Computed properties of Hf2SiPTe2 (P-4m2)

Hf2SiPTe2 was built from Hf2SiAsTe2 (P-4m2; itself a constructed crystal) by replacing As by P.

How was it computed?
We optimised the atoms and lattice with plane-wave r2SCAN+D3(BJ) in our DFT code, keeping the symmetry. For comparison we relaxed it with the hybrid HSE06+D3(BJ) (our DFT code) and rVV10 (our DFT code).

Computing times, on virtual CPUs of a shared AMD EPYC server
Method | k-points | One run
r2SCAN+D3(BJ) (our DFT code) | 10×10×4 | 65 s on 1 CPU
r2SCAN+D3(BJ) (GPAW) | 10×10×4 | not given
rVV10 (our DFT code) | 10×10×4 | 40 s on 1 CPU
r2SCAN-L (VASP) | 10×10×4 | not given
SCAN (GPAW) | 10×10×4 | not given
HSE06+D3(BJ) (our DFT code) | 8×8×3 | 42 s on 4 CPUs
One run is the wall time to compute the 6-atom cell from scratch, at fixed geometry with those k-points, plus any analysis of its bands, orbitals and charges, which differs between methods.

The formation energy's elemental references include orthorhombic P. HSE06+D3(BJ) (our DFT code): In tests on layered crystals, this functional made a layer's own lattice about 1% too small, and put the layers about 3% too close. HSE06+D3(BJ) tends to make a metal's bands too wide and its moments too large, so a GGA is often nearer to measurement. The density of states is a broadened average over interpolated bands, and can be 20% or more from the value at the Fermi level itself.

Where are the atoms?
The crystal is tetragonal, P-4m2 (No. 115), with a = 3.638 Å, c = 10.023 Å. Its sites are Si 1a (0, 0, 0); P 1b (1/2, 1/2, 0); Te 2g (0, 1/2, 0.3410); Hf 2g (1/2, 0, 0.1995).

What does the calculation predict?
Formation energy (eV/atom): r2SCAN+D3(BJ) gives −0.921, HSE06+D3(BJ) gives −1.008, rVV10 gives −0.704
Volume per atom (Å³): r2SCAN+D3(BJ) gives 22.11, HSE06+D3(BJ) gives 20.57, rVV10 gives 23.07
Bulk modulus (GPa): HSE06+D3(BJ) gives 70, rVV10 gives 50
Density of states at E_F (states/eV per atom): r2SCAN+D3(BJ) gives 0.21, HSE06+D3(BJ) gives 0.18, rVV10 gives 0.23
Shear modulus (GPa): HSE06+D3(BJ) gives 53, rVV10 gives 32
Highest phonon at Γ (cm⁻¹): r2SCAN+D3(BJ) gives 379, HSE06+D3(BJ) gives 388, rVV10 gives 361

It has no band gap in r2SCAN+D3(BJ), and the states at the Fermi level are mainly Hf d. It has none in HSE06+D3(BJ) either.

What is known of its stability?
At 0 K, r2SCAN+D3(BJ) finds no imaginary vibration at the zone centre.